Relaxed structures from a DFT study of these cases:
- interstitial B in TiAl (P4/mmm)
- a neutral Al vacancy in TiAl (P4/mmm)
- B trapped at a vacancy of Al in TiAl (P4/mmm)
- a neutral Ti vacancy in TiAl (P4/mmm)
- B trapped at a vacancy of Ti in TiAl (P4/mmm)
- B migration by the interstitial mechanism in TiAl (P4/mmm)

They can include metastable forms, forms that only their symmetry keeps from distorting, and reference structures, such as a clean host or a free molecule. Many lattices were held, and may come from another functional. Learned potentials proposed many of the starting structures, and made any amorphous part.

A perfect crystal (TiAl), loosely relaxed in r2SCAN+rVV10 with the lattice free:
{"group": "P4/mmm", "cell": {"a": 2.807, "c": 4.058}, "sites": [["Al", "1d", 0.5, 0.5, 0.5], ["Ti", "1a", 0, 0, 0]]}

A supercell (48 Al, 1 B and 48 Ti atoms), relaxed in r2SCAN:
97
Lattice="0 11.2465 0 -11.2465 0 0 5.6233 5.6233 12.194" pbc="T T T"
B -9.841 1.405 0
Ti -5.588 2.815 0
Ti -2.847 2.815 0
Ti -8.348 2.898 0
Ti -0.087 2.898 0.001
Ti -5.622 5.625 0
Ti -2.813 5.624 -0.001
Ti -8.432 5.659 0
Ti -0.004 5.658 0
Ti -8.431 8.4 0
Ti -5.622 8.434 -0.001
Ti -2.814 8.433 -0.001
Ti -0.004 8.399 0
Ti -8.348 11.159 0
Ti -5.589 11.243 0
Ti -2.848 11.243 0
Ti -0.087 11.159 0
Al -7.004 1.406 2.037
Al -4.218 1.406 2.049
Al -1.432 1.405 2.037
Al -9.841 4.243 2.037
Al -7.013 4.234 2.049
Al -4.218 4.224 2.045
Al -9.841 7.029 2.049
Al -7.023 7.029 2.045
Al -4.218 7.029 2.035
Al -1.413 7.029 2.045
Al -9.841 9.814 2.037
Al -4.218 9.834 2.045
Al -1.423 9.823 2.05
Al -9.841 1.405 2.081
Al -1.423 4.234 2.051
Al -7.013 9.824 2.051
Ti -8.431 2.816 4.05
Ti -5.619 2.814 4.081
Ti -2.817 2.814 4.08
Ti -0.005 2.815 4.051
Ti -8.432 5.628 4.08
Ti -5.621 5.625 4.075
Ti -2.816 5.626 4.075
Ti -0.004 5.628 4.08
Ti -8.432 8.429 4.081
Ti -5.621 8.431 4.075
Ti -2.815 8.431 4.076
Ti -0.004 8.429 4.081
Ti -8.432 11.242 4.051
Ti -5.619 11.242 4.08
Ti -2.818 11.242 4.081
Ti -0.006 11.241 4.051
Al -7.03 4.217 6.097
Al -4.219 4.222 6.104
Al -1.406 4.217 6.097
Al 1.406 4.212 6.089
Al -7.024 7.028 6.104
Al -4.218 7.029 6.114
Al -1.411 7.029 6.104
Al 1.405 7.029 6.097
Al -7.03 9.841 6.097
Al -4.217 9.836 6.104
Al -1.406 9.841 6.097
Al 1.405 9.846 6.09
Al -7.035 12.653 6.089
Al -4.218 12.652 6.097
Al -1.401 12.652 6.089
Al 1.406 12.652 6.08
Ti -5.628 5.619 8.143
Ti -2.807 5.619 8.142
Ti 0.005 5.62 8.113
Ti 2.806 5.62 8.113
Ti -5.628 8.439 8.141
Ti -2.807 8.44 8.142
Ti 0.005 8.438 8.113
Ti 2.807 8.438 8.113
Ti 0.003 11.25 8.118
Ti -5.626 11.252 8.113
Ti -2.808 11.252 8.113
Ti 2.808 11.25 8.12
Ti -5.626 14.053 8.113
Ti -2.808 14.053 8.113
Ti 0.004 14.055 8.12
Ti 2.809 14.056 8.119
Al -4.217 7.029 10.111
Al 1.406 7.029 10.145
Al 1.405 9.847 10.149
Al -1.389 9.857 10.144
Al 4.201 9.856 10.143
Al -4.218 12.652 10.145
Al -1.399 12.652 10.149
Al 4.21 12.652 10.149
Al -1.39 15.448 10.143
Al 4.2 15.447 10.144
Al 1.406 15.457 10.149
Al -1.38 7.029 10.157
Al 4.192 7.029 10.157
Al -4.217 9.866 10.157
Al 1.405 12.652 10.159
Al -4.218 15.438 10.157

A supercell (47 Al and 48 Ti atoms), relaxed in r2SCAN:
95
Lattice="0 11.2465 0 -11.2465 0 0 5.6233 5.6233 12.194" pbc="T T T"
Ti -2.815 2.815 0.026
Ti 0.006 2.818 0.026
Ti -8.434 5.624 0.01
Ti -5.625 5.624 0.012
Ti -8.434 8.434 0.012
Ti -5.625 8.434 0.01
Ti -2.818 11.24 0.026
Ti 0.003 11.244 0.028
Al -9.828 1.407 2.031
Al -7.029 1.406 2.032
Al -4.23 1.406 2.031
Al -9.839 4.22 2.031
Al -7.029 4.212 2.031
Al -4.218 4.218 2.031
Al -1.406 4.231 2.031
Al -9.847 7.029 2.032
Al -7.029 7.029 2.031
Al -4.213 7.029 2.032
Al -1.406 7.029 2.032
Al -9.84 9.84 2.031
Al -7.029 9.846 2.032
Al -4.22 9.839 2.031
Al -1.407 9.827 2.031
Ti -2.816 2.816 4.037
Ti 0.005 2.817 4.033
Ti -2.817 11.241 4.034
Ti 0.004 11.243 4.034
Ti -8.433 2.815 4.069
Ti -5.626 2.814 4.069
Ti -8.435 5.624 4.052
Ti -5.625 5.624 4.052
Ti -2.815 5.625 4.068
Ti 0.002 5.625 4.068
Ti -8.435 8.433 4.051
Ti -5.625 8.433 4.053
Ti -2.816 8.432 4.069
Ti 0.002 8.432 4.068
Ti -8.433 11.243 4.068
Ti -5.626 11.242 4.069
Al -7.03 4.222 6.097
Al -4.218 4.217 6.092
Al -1.406 4.216 6.083
Al 1.406 4.218 6.093
Al -7.03 7.029 6.097
Al -4.223 7.029 6.097
Al -1.406 7.029 6.097
Al 1.41 7.029 6.097
Al -7.029 9.836 6.098
Al -4.218 9.84 6.093
Al -1.406 9.843 6.083
Al 1.405 9.841 6.092
Al -7.03 12.652 6.097
Al -4.216 12.652 6.083
Al -1.406 12.652 6.054
Al 1.403 12.653 6.083
Ti -5.627 5.628 8.147
Ti -2.813 5.622 8.128
Ti 0.001 5.622 8.128
Ti 2.815 5.627 8.148
Ti -5.627 8.431 8.148
Ti -2.813 8.437 8.128
Ti 0.002 8.437 8.128
Ti 2.815 8.431 8.148
Ti -5.622 11.246 8.128
Ti 2.81 11.245 8.128
Ti -2.807 11.251 8.111
Ti -0.004 11.251 8.11
Ti -5.622 14.06 8.128
Ti -2.808 14.055 8.108
Ti -0.004 14.054 8.111
Ti 2.81 14.06 8.128
Al -4.219 7.029 10.174
Al -1.406 7.029 10.16
Al 1.407 7.029 10.174
Al 4.217 7.029 10.203
Al -4.217 9.842 10.163
Al -1.406 9.845 10.16
Al 1.406 9.84 10.165
Al 4.217 9.84 10.174
Al -4.214 12.652 10.16
Al -1.407 12.652 10.16
Al 1.401 12.652 10.16
Al 4.217 12.652 10.16
Al -4.219 15.464 10.165
Al -1.407 15.459 10.16
Al 1.404 15.463 10.164
Al 4.217 15.465 10.174
Ti -2.81 5.62 12.189
Ti -0.003 5.62 12.188
Ti -2.809 8.438 12.188
Ti -0.002 8.437 12.189
Ti -5.621 11.249 12.189
Ti 2.808 11.248 12.189
Ti -5.621 14.057 12.189
Ti 2.808 14.055 12.189

A supercell (47 Al and 48 Ti atoms), relaxed in r2SCAN:
95
Lattice="0 11.2465 0 -11.2465 0 0 5.6233 5.6233 12.194" pbc="T T T"
Ti -8.423 2.813 0.004
Ti -5.629 2.804 0.013
Ti -8.422 5.616 0.014
Ti -2.808 5.624 0.013
Ti -5.621 8.418 0.014
Ti -2.818 8.418 0.004
Ti 0.001 8.432 0.006
Ti -8.436 11.241 0.006
Ti -0.016 2.82 0.071
Ti -2.824 11.258 0.071
Ti -0.022 11.263 0.072
Al -7.028 1.398 2.039
Al -4.262 1.368 2.025
Al -9.828 4.227 2.04
Al -7.009 4.203 2.042
Al -4.189 4.184 2.042
Al -1.372 4.258 2.026
Al -9.836 7.028 2.031
Al -7.02 7.016 2.036
Al -4.207 7.005 2.041
Al -1.402 7.024 2.039
Al -9.836 9.832 2.033
Al -7.032 9.831 2.031
Al -4.231 9.824 2.04
Al -9.856 1.419 2.052
Ti -1.454 1.451 2.103
Al -1.424 9.852 2.053
Ti 0 11.243 4.017
Ti -8.408 2.814 4.072
Ti -5.563 2.793 4.068
Ti -0.001 2.856 4.051
Ti -8.423 5.628 4.066
Ti -5.605 5.6 4.061
Ti -2.799 5.558 4.068
Ti 0.015 5.654 4.079
Ti -8.433 8.427 4.063
Ti -5.634 8.418 4.066
Ti -2.819 8.404 4.072
Ti 0.011 8.427 4.068
Ti -8.431 11.23 4.068
Ti -5.657 11.227 4.079
Ti -2.859 11.244 4.05
Al -1.426 12.669 6.032
Al -7.012 4.208 6.09
Al -4.207 4.203 6.093
Al -1.401 4.223 6.09
Al 1.413 4.219 6.091
Al -7.026 7.021 6.094
Al -4.213 7.008 6.09
Al -1.41 7.018 6.098
Al 1.413 7.03 6.101
Al -7.034 9.829 6.1
Al -4.223 9.83 6.091
Al -1.412 9.836 6.081
Al 1.402 9.84 6.094
Al -4.228 12.643 6.09
Al -7.022 12.652 6.098
Al 1.407 12.654 6.081
Ti -5.63 5.626 8.127
Ti -2.817 5.603 8.114
Ti 0.011 5.626 8.142
Ti 2.821 5.623 8.114
Ti -5.627 8.421 8.114
Ti -2.818 8.432 8.12
Ti -0.002 8.437 8.119
Ti 2.815 8.428 8.144
Ti -5.629 11.231 8.142
Ti 0.001 11.241 8.119
Ti 2.806 11.244 8.119
Ti -2.807 11.262 8.072
Ti -0.02 14.05 8.071
Ti -5.607 14.06 8.114
Ti 2.81 14.06 8.12
Ti -2.807 14.049 8.152
Al -4.227 7.03 10.171
Al -1.416 7.028 10.154
Al 1.403 7.02 10.162
Al 4.219 7.023 10.177
Al -4.21 9.834 10.159
Al -1.413 9.84 10.153
Al 1.401 9.84 10.158
Al 4.222 9.839 10.162
Al -4.207 12.648 10.155
Al -1.401 12.643 10.154
Al 1.402 12.654 10.153
Al 4.214 12.658 10.154
Al -1.406 15.449 10.155
Al -4.227 15.469 10.169
Al 1.407 15.451 10.158
Al 4.211 15.469 10.171
Ti 2.803 8.439 12.18
Ti 0.001 11.241 12.188
Ti -5.603 11.271 12.166
Ti -2.805 14.047 12.184
Ti -0.029 16.845 12.165

A supercell (47 Al, 1 B and 48 Ti atoms), relaxed in r2SCAN:
96
Lattice="0 11.2465 0 -11.2465 0 0 5.6233 5.6233 12.194" pbc="T T T"
Ti -8.45 2.807 0.01
Ti -5.609 2.807 0.009
Ti -2.808 5.609 0.009
Ti -0.004 5.609 0.009
Ti -2.808 8.449 0.01
Ti -0.004 8.449 0.01
Ti -8.449 11.249 0.01
Ti -5.609 11.249 0.01
Ti -2.77 2.77 0.114
Ti -0.042 2.77 0.115
Ti -2.769 11.288 0.115
Ti -0.041 11.287 0.114
Al -9.828 1.404 2.03
Al -7.029 1.405 2.031
Al -4.229 1.406 2.031
B -1.404 1.397 2.033
Al -9.828 4.23 2.031
Al -7.029 4.217 2.031
Al -4.23 4.23 2.031
Al -1.406 4.232 2.03
Al -9.84 7.028 2.032
Al -7.029 7.028 2.032
Al -4.218 7.028 2.031
Al -1.406 7.029 2.031
Al -9.827 9.827 2.031
Al -7.029 9.839 2.031
Al -4.231 9.827 2.031
Al -1.406 9.828 2.031
Ti -2.769 2.771 3.948
Ti -0.042 2.771 3.949
Ti -2.769 11.286 3.948
Ti -0.041 11.287 3.948
Ti -8.451 2.806 4.052
Ti -5.609 2.806 4.053
Ti -8.437 5.621 4.074
Ti -5.623 5.621 4.075
Ti -2.808 5.609 4.053
Ti -0.005 5.608 4.053
Ti -8.436 8.434 4.074
Ti -5.623 8.434 4.074
Ti -0.004 8.449 4.052
Ti -2.808 8.45 4.052
Ti -8.45 11.249 4.053
Ti -5.608 11.249 4.052
Al -7.03 4.204 6.086
Al -4.196 4.195 6.079
Al -1.406 4.189 6.08
Al 1.384 4.195 6.079
Al -7.03 7.028 6.087
Al -4.205 7.029 6.086
Al -1.406 7.029 6.086
Al 1.393 7.028 6.086
Al -7.029 9.852 6.086
Al -4.196 9.861 6.079
Al -1.406 9.868 6.08
Al 1.384 9.861 6.08
Al -7.029 12.651 6.086
Al -4.19 12.651 6.08
Al -1.405 12.652 6.087
Al 1.378 12.652 6.081
Ti -5.624 5.624 8.098
Ti -2.814 5.62 8.127
Ti 0.003 5.62 8.128
Ti 2.813 5.624 8.1
Ti -5.624 8.434 8.099
Ti -2.814 8.438 8.128
Ti 0.003 8.438 8.128
Ti 2.813 8.433 8.1
Ti -5.62 11.243 8.128
Ti 2.809 11.243 8.128
Ti -5.62 14.061 8.127
Ti 2.809 14.061 8.128
Ti -2.81 11.247 8.157
Ti -0.001 11.248 8.158
Ti -2.81 14.056 8.156
Ti -0.001 14.057 8.157
Al -4.245 7.028 10.175
Al -1.406 7.028 10.17
Al 1.433 7.028 10.176
Al 4.218 7.028 10.169
Al -4.239 9.819 10.177
Al -1.406 9.828 10.17
Al 1.427 9.819 10.177
Al 4.218 9.813 10.175
Al -4.23 12.652 10.17
Al -1.406 12.652 10.169
Al 1.418 12.652 10.171
Al 4.217 12.652 10.17
Al -4.239 15.485 10.177
Al -1.406 15.475 10.17
Al 1.427 15.485 10.177
Al 4.217 15.491 10.176
Ti -2.813 11.245 12.183
Ti 0 11.245 12.182
Ti -2.813 14.058 12.183
Ti 0 14.058 12.183

A supercell (48 Al and 47 Ti atoms), relaxed in r2SCAN:
95
Lattice="0 11.2465 0 -11.2465 0 0 5.6233 5.6233 12.194" pbc="T T T"
Ti -8.48 0.001 0
Ti -5.624 0 0
Ti -2.768 -0.001 0
Ti -8.438 2.809 0
Ti -5.624 2.818 0
Ti -2.808 2.807 0
Ti 0 2.767 0
Ti -8.429 5.623 0
Ti -5.624 5.623 0
Ti -2.819 5.623 0
Ti -0.001 5.623 0
Ti -8.44 8.439 0
Ti -5.624 8.428 0
Ti -2.809 8.438 0
Ti -0.001 8.479 0
Al -9.845 1.402 2.021
Al -7.036 1.403 2.023
Al -4.211 1.402 2.023
Al -1.401 1.401 2.021
Al -9.844 4.211 2.023
Al -7.03 4.217 2.03
Al -4.218 4.217 2.03
Al -1.403 4.21 2.023
Al -9.845 7.036 2.023
Al -7.03 7.029 2.03
Al -4.218 7.029 2.03
Al -1.403 7.035 2.023
Al -9.846 9.845 2.021
Al -7.036 9.844 2.023
Al -4.212 9.844 2.023
Al -1.402 9.845 2.021
Ti -0.001 2.797 4.033
Ti -0.001 8.45 4.032
Ti -8.45 11.246 4.033
Ti -2.797 11.246 4.032
Ti -8.429 2.818 4.072
Ti -5.624 2.809 4.052
Ti -2.819 2.818 4.073
Ti -8.438 5.623 4.052
Ti -5.624 5.623 4.081
Ti -2.811 5.623 4.052
Ti -0.001 5.623 4.055
Ti -8.429 8.428 4.073
Ti -5.624 8.436 4.051
Ti -2.82 8.427 4.072
Ti -5.624 11.246 4.055
Ti 0 11.246 4.105
Al -7.033 4.214 6.098
Al -4.215 4.214 6.098
Al -1.402 4.222 6.097
Al 1.401 4.221 6.097
Al -7.033 7.032 6.098
Al -4.215 7.032 6.098
Al -1.403 7.025 6.097
Al 1.401 7.025 6.097
Al -7.025 9.845 6.097
Al -4.222 9.844 6.097
Al -1.41 9.837 6.095
Al 1.408 9.838 6.096
Al -7.026 12.648 6.097
Al -4.222 12.648 6.097
Al -1.409 12.655 6.096
Al 1.409 12.656 6.096
Ti -5.624 5.623 8.089
Ti -0.001 5.624 8.139
Ti -2.805 8.442 8.121
Ti 0 8.433 8.141
Ti 2.804 8.442 8.12
Ti -5.623 11.246 8.139
Ti -2.814 11.247 8.141
Ti 0 11.247 8.113
Ti 2.814 11.247 8.142
Ti -2.805 14.051 8.12
Ti 0 14.061 8.141
Ti 2.804 14.051 8.121
Ti -2.827 5.623 8.162
Ti 2.826 5.623 8.161
Ti -5.624 8.42 8.162
Ti -5.624 14.073 8.161
Al -4.223 7.024 10.172
Al -1.413 7.026 10.171
Al 1.412 7.026 10.17
Al 4.221 7.024 10.172
Al -4.221 9.834 10.171
Al -1.407 9.84 10.164
Al 1.405 9.84 10.164
Al 4.22 9.834 10.171
Al -4.221 12.659 10.17
Al -1.407 12.653 10.164
Al 1.405 12.652 10.164
Al 4.22 12.658 10.171
Al -4.223 15.468 10.172
Al -1.413 15.467 10.17
Al 1.411 15.466 10.171
Al 4.221 15.468 10.172

A supercell (48 Al, 1 B and 47 Ti atoms), relaxed in r2SCAN:
96
Lattice="0 11.2465 0 -11.2465 0 0 5.6233 5.6233 12.194" pbc="T T T"
Ti -5.624 0 -0.001
Ti -8.437 2.81 0
Ti -5.625 2.82 0.001
Ti -2.811 2.81 0
Ti -8.426 5.621 0.001
Ti -5.623 5.623 0
Ti -2.821 5.624 0
Ti 0 5.623 -0.001
Ti -8.436 8.436 0
Ti -5.622 8.426 0.001
Ti -2.81 8.436 0
Al -7.054 1.395 2.004
Al -4.194 1.395 2.004
Al -9.852 4.193 2.004
Al -7.033 4.213 2.029
Al -4.214 4.214 2.029
Al -1.395 4.193 2.004
Al -7.033 7.032 2.029
Al -4.214 7.033 2.029
Al -9.852 7.053 2.004
Al -1.395 7.053 2.004
Al -7.053 9.851 2.004
Al -4.193 9.851 2.004
Al -9.861 1.386 2.07
Al -1.386 1.386 2.07
Al -9.861 9.86 2.07
Al -1.386 9.861 2.07
Ti -0.001 2.798 4.043
Ti 0 5.623 4.016
Ti 0 8.448 4.043
Ti -8.448 11.245 4.043
Ti -5.623 11.246 4.016
Ti -2.799 11.246 4.043
Ti -8.425 2.822 4.073
Ti -5.624 2.8 4.051
Ti -2.823 2.822 4.071
Ti -8.446 5.622 4.051
Ti -5.624 5.623 4.086
Ti -2.801 5.623 4.051
Ti -8.425 8.423 4.071
Ti -5.624 8.445 4.051
Ti -2.823 8.424 4.073
Ti 0 11.246 4.17
Al -7.04 4.207 6.087
Al -4.207 4.207 6.087
Al -1.395 4.228 6.097
Al 1.395 4.228 6.097
Al -7.04 7.039 6.087
Al -4.207 7.039 6.087
Al -1.395 7.018 6.097
Al 1.395 7.018 6.097
Al -1.416 9.83 6.107
Al 1.416 9.831 6.107
Al -7.018 9.851 6.097
Al -4.228 9.851 6.097
Al -7.018 12.641 6.097
Al -4.229 12.641 6.097
Al -1.416 12.662 6.106
Al 1.416 12.662 6.107
Ti -5.624 5.623 8.017
Ti -2.801 8.445 8.12
Ti 0 8.424 8.142
Ti 2.802 8.445 8.123
Ti -2.823 11.246 8.142
Ti 0 11.247 8.108
Ti 2.823 11.247 8.142
Ti -2.801 14.048 8.123
Ti 2.802 14.048 8.12
Ti 0.001 14.069 8.141
Ti -2.826 5.623 8.152
Ti 0 5.623 8.179
Ti 2.825 5.624 8.152
Ti -5.624 8.421 8.152
Ti -5.624 11.246 8.179
Ti -5.622 14.071 8.151
Al -4.241 7.005 10.126
Al 4.24 7.006 10.125
Al -4.241 15.487 10.124
Al 4.241 15.487 10.125
Al -1.431 7.018 10.19
Al 1.43 7.018 10.19
Al -4.228 9.816 10.19
Al -1.41 9.836 10.165
Al 1.409 9.837 10.165
Al 4.228 9.816 10.19
Al -4.228 12.677 10.19
Al -1.409 12.655 10.165
Al 1.409 12.656 10.165
Al 4.228 12.677 10.19
Al -1.43 15.475 10.19
Al 1.43 15.475 10.19
B -5.623 5.621 12.124
Ti -3.1 5.623 12.191
Ti 3.099 5.623 12.191
Ti 5.623 8.147 12.191
Ti -5.623 14.346 12.191

A supercell (48 Al, 1 B and 47 Ti atoms), relaxed in r2SCAN:
96
Lattice="0 11.2465 0 -11.2465 0 0 5.6233 5.6233 12.194" pbc="T T T"
Ti 0 2.522 0.016
Ti -8.437 2.81 0.001
Ti -5.625 2.822 0
Ti -2.811 2.81 0.001
Ti -8.425 5.622 0
Ti -5.623 5.623 0.001
Ti -2.821 5.624 0
Ti 0 5.623 0.005
Ti -8.436 8.437 0.002
Ti -5.621 8.425 0
Ti -2.809 8.437 0.001
Ti 0.001 8.724 0.016
Ti -8.725 11.247 0.016
Ti -5.623 11.246 0.005
Ti -2.522 11.247 0.016
B 0 11.249 0.265
Al -7.055 1.395 2.005
Al -4.193 1.395 2.005
Al -9.852 4.192 2.005
Al -7.033 4.213 2.032
Al -4.214 4.214 2.031
Al -1.395 4.192 2.005
Al -7.032 7.032 2.031
Al -4.213 7.033 2.032
Al -9.851 7.053 2.005
Al -1.395 7.054 2.005
Al -7.054 9.852 2.005
Al -4.192 9.851 2.005
Al -9.867 1.379 2.074
Al -1.38 1.379 2.074
Al -9.867 9.867 2.074
Al -1.379 9.867 2.073
Ti -0.002 2.798 4.045
Ti 0.001 5.623 4.013
Ti 0.001 8.447 4.045
Ti -8.449 11.245 4.046
Ti -5.624 11.247 4.013
Ti -2.799 11.247 4.044
Ti -8.426 2.82 4.077
Ti -5.625 2.799 4.056
Ti -2.822 2.821 4.073
Ti -8.447 5.622 4.056
Ti -5.623 5.623 4.089
Ti -2.799 5.623 4.055
Ti -8.426 8.424 4.073
Ti -5.623 8.447 4.056
Ti -2.821 8.425 4.076
Ti -0.001 11.245 4.184
Al -7.039 4.207 6.09
Al -4.208 4.207 6.09
Al -1.394 4.228 6.099
Al 1.394 4.228 6.099
Al -7.038 7.038 6.09
Al -4.208 7.038 6.09
Al -1.394 7.018 6.099
Al 1.394 7.018 6.099
Al -1.417 9.829 6.109
Al 1.416 9.829 6.109
Al -7.018 9.852 6.099
Al -4.228 9.852 6.099
Al -7.019 12.64 6.099
Al -4.228 12.64 6.099
Al -1.417 12.663 6.109
Al 1.416 12.663 6.109
Ti -5.623 5.622 8.036
Ti -2.8 8.447 8.124
Ti 0 8.424 8.145
Ti 2.8 8.446 8.126
Ti -2.822 11.247 8.146
Ti 0 11.246 8.107
Ti 2.822 11.247 8.145
Ti -2.799 14.047 8.127
Ti 2.801 14.047 8.124
Ti 0.001 14.068 8.145
Ti -2.822 5.623 8.152
Ti 0 5.622 8.185
Ti 2.823 5.624 8.151
Ti -5.623 8.424 8.151
Ti -5.624 11.246 8.185
Ti -5.622 14.068 8.151
Al -4.233 7.014 10.124
Al 4.232 7.014 10.124
Al -4.232 15.479 10.124
Al 4.233 15.479 10.124
Al -1.431 7.018 10.192
Al 1.43 7.018 10.192
Al -4.228 9.816 10.192
Al -1.41 9.837 10.167
Al 1.409 9.837 10.167
Al 4.228 9.816 10.192
Al -4.228 12.676 10.192
Al -1.409 12.655 10.168
Al 1.41 12.655 10.167
Al 4.228 12.676 10.192
Al -1.43 15.474 10.192
Al 1.431 15.474 10.192

A supercell (48 Al, 1 B and 47 Ti atoms), relaxed in r2SCAN:
96
Lattice="0 11.2465 0 -11.2465 0 0 5.6233 5.6233 12.194" pbc="T T T"
Ti -5.59 0.012 0.02
Ti -8.443 2.819 0.01
Ti -5.619 2.823 0.013
Ti -2.824 5.617 0.013
Ti -0.013 5.587 0.019
Ti -2.821 8.441 0.011
Ti -0.002 8.501 0.005
Al -11.221 11.218 0.012
Ti -8.503 11.247 0.005
Ti -2.666 0.067 0.111
Ti -0.069 2.663 0.111
Ti -2.806 2.804 0.071
Al -9.834 1.385 2.041
Al -7.04 1.406 2.019
Al -4.173 1.431 2.024
Al -9.845 4.201 2.019
Al -7.038 4.219 2.034
Al -4.243 4.241 2.036
Al -1.432 4.172 2.023
Al -9.843 7.025 2.02
Al -7.029 7.028 2.034
Al -4.221 7.036 2.034
Al -1.407 7.038 2.02
Al -9.823 9.821 2.049
Al -7.027 9.842 2.02
Al -4.203 9.844 2.019
Al -1.386 9.833 2.042
B -1.641 1.642 2.098
Ti -0.068 2.747 3.937
Ti -2.748 11.311 3.937
Ti -2.808 2.807 4.01
Ti -2.811 5.621 4.05
Ti -0.011 5.596 4.022
Ti 0 8.453 4.032
Ti -8.454 11.244 4.033
Ti -5.598 11.256 4.021
Ti -8.449 2.811 4.061
Ti -5.624 2.808 4.05
Ti -8.445 5.616 4.064
Ti -5.628 5.625 4.095
Ti -8.421 8.419 4.079
Ti -5.618 8.443 4.064
Ti -2.813 8.447 4.061
Ti -0.023 11.268 4.072
Al -7.041 4.202 6.088
Al -4.204 4.202 6.088
Al -1.402 4.206 6.086
Al 1.375 4.202 6.079
Al -7.034 7.032 6.089
Al -4.204 7.039 6.088
Al -1.397 7.024 6.084
Al 1.389 7.017 6.085
Al 1.399 9.846 6.082
Al -7.019 9.855 6.085
Al -4.204 9.869 6.079
Al -1.414 9.859 6.083
Al -7.025 12.642 6.085
Al -4.208 12.646 6.086
Al -1.415 12.66 6.094
Al 1.386 12.659 6.083
Ti -5.625 5.623 8.052
Ti -2.816 5.626 8.142
Ti 0.007 5.623 8.148
Ti 2.821 5.623 8.126
Ti -5.624 8.424 8.126
Ti 0.003 8.432 8.13
Ti 2.803 8.443 8.1
Ti -2.802 8.451 8.115
Ti -5.623 11.238 8.148
Ti -0.003 11.249 8.119
Ti 2.814 11.243 8.13
Ti -2.803 14.048 8.137
Ti 2.794 14.048 8.114
Ti -5.627 14.061 8.142
Ti -2.82 11.248 8.159
Ti -0.003 14.065 8.159
Al -4.227 7.034 10.149
Al -4.224 15.469 10.143
Al 4.21 15.471 10.149
Al -1.407 7.03 10.181
Al 1.434 7.029 10.185
Al 4.22 7.024 10.152
Al -4.242 9.811 10.19
Al -1.409 9.832 10.166
Al 1.414 9.83 10.169
Al 4.216 9.811 10.185
Al -4.234 12.65 10.181
Al -1.407 12.651 10.165
Al 1.413 12.653 10.166
Al 4.215 12.652 10.181
Al -1.405 15.479 10.181
Al 1.433 15.488 10.19
Ti -2.81 11.243 12.187
Ti -0.006 11.25 12.185
Ti -2.799 14.044 12.186
Ti 0.002 14.055 12.187
